Relaxed surfaces of Ge10Ni27Au14 (P-3)

Miller indices refer to the conventional cell with roughly a = 5.0 Å, c = 30.5 Å. A slab's termination, or an adsorbate's site, needn't be the most stable one. Unless it was free, the lattice is the bulk crystal's, which may come from another functional.

A (0001) slab (14 Au, 10 Ge and 27 Ni atoms, net moment 1.6 μB), relaxed in r2SCAN with the first 39 atoms held:
51
Lattice="4.9865 0 0 -2.4933 4.3185 0 0 0 42.7061" pbc="T T F"
Ni 0.004 1.445 11.944
Ni -1.244 3.593 11.944
Ni 1.24 3.6 11.944
Ge 2.493 1.439 12.039
Ge 0 0 13.966
Ni -1.239 2.162 14.007
Ni 1.24 2.165 14.007
Ni -0.002 4.31 14.007
Ni 1.243 0.719 16.035
Ni 3.742 0.717 16.035
Ni 2.494 2.882 16.035
Ge 0 2.879 16.051
Ni 0 1.438 18.084
Ge 2.493 1.439 18.076
Ni -1.247 3.6 18.084
Ni 1.248 3.599 18.084
Ge 0 0 20.125
Ni 2.493 0 20.125
Ni -1.247 2.159 20.125
Ni 1.247 2.159 20.125
Ni 1.246 0.719 22.166
Ni 3.741 0.719 22.166
Ge 0 2.879 22.174
Ni 2.494 2.88 22.166
Ni -0.001 1.436 24.215
Ge 2.493 1.439 24.199
Ni -1.249 3.601 24.215
Ni 1.25 3.6 24.215
Ni 2.495 0.008 26.243
Ni 1.253 2.154 26.243
Ni 3.732 2.156 26.243
Ge 0 0 26.284
Ge 0 2.879 28.211
Ni 1.253 0.719 28.306
Ni 3.738 0.726 28.306
Ni 2.489 2.874 28.306
Au 0 0 30.589
Au 2.493 1.439 30.625
Au 0 2.879 30.787
Au 0.813 1.433 7.091
Au -1.658 2.898 7.091
Au 0.846 4.306 7.091
Au 2.493 1.439 9.469
Au 0 2.879 9.637
Au 0 0 9.668
Au 1.637 0.008 33.13
Au 4.162 1.414 33.13
Au 1.681 2.897 33.13
Ge 0 0 35.51
Au 2.493 1.439 35.617
Au 0 2.879 35.64
